Relaxed point defects in Cu2WS4 (I-42m)

Each is one defect in a periodic cell, named by the atoms that it adds and removes. Nearby atoms may have rearranged, and its site needn't be the most stable one. Unless it was free, the lattice is the bulk crystal's, which may come from another functional.

One S vacancy (Cu18S35W9), relaxed in r2SCAN+rVV10:
62
Lattice="0 0 -10.1192 8.0892 -8.0892 -5.0596 -16.1785 0 10.1192" pbc="T T T"
Cu 5.436 -8.033 -10.109
W 0.018 -5.39 -10.072
Cu 2.712 -5.385 -10.087
Cu 0.069 -2.698 -10.04
S -1.285 -6.686 -8.803
S 4.143 -6.645 -8.805
S 1.314 -4.113 -8.77
S -1.11 -1.11 -8.787
S 1.41 -6.787 -6.306
S -4.009 -6.679 -6.277
S -1.368 -3.95 -6.316
S -3.95 -1.368 -6.316
Cu -5.47 -7.932 -5.078
Cu -7.932 -5.47 -5.078
Cu -0.014 -8.072 -5.017
W 2.699 -8.072 -5.012
W -2.731 -8.014 -5.018
Cu 5.392 -8.02 -4.98
Cu 2.704 -5.377 -5.027
Cu -2.649 -5.328 -4.987
W -8.014 -2.731 -5.018
Cu 0.056 -2.653 -5.049
Cu -5.328 -2.649 -4.987
W -2.64 -2.64 -5.032
Cu -8.072 -0.014 -5.017
S -9.278 -4.095 -3.785
S -1.339 -1.339 -3.773
S -1.409 -6.778 -3.709
S 3.976 -6.776 -3.711
S -3.901 -3.901 -3.689
S 1.444 -3.947 -3.745
S -6.778 -1.409 -3.709
S -4.077 -6.658 -1.282
S -9.477 -6.612 -1.277
S -12.088 -4.069 -1.265
S -6.658 -4.077 -1.282
S -9.547 -1.223 -1.255
S 1.302 -6.679 -1.246
S -1.253 -4.071 -1.226
S -4.071 -1.253 -1.226
W -0.026 -0.026 -0.256
Cu -5.336 -8.073 0.024
W -5.371 -5.371 0.005
Cu -2.676 -5.376 0.025
W -10.772 -5.336 0.018
Cu -8.073 -5.336 0.024
Cu -5.376 -2.676 0.025
Cu -10.848 -2.629 0.028
S -6.66 -6.66 1.29
S -4.089 -4.089 1.308
S -9.495 -4.028 1.297
S -6.686 -1.285 1.316
S -12.184 -1.189 1.274
S -9.412 -6.719 3.735
S -12.158 -3.999 3.795
S -6.679 -4.009 3.843
S -9.313 -1.458 3.805
S -14.701 -1.388 3.783
Cu -10.718 -2.759 5.087
W -13.425 -2.683 5.078
S -12.117 -1.406 6.356
S -14.808 -1.322 8.795
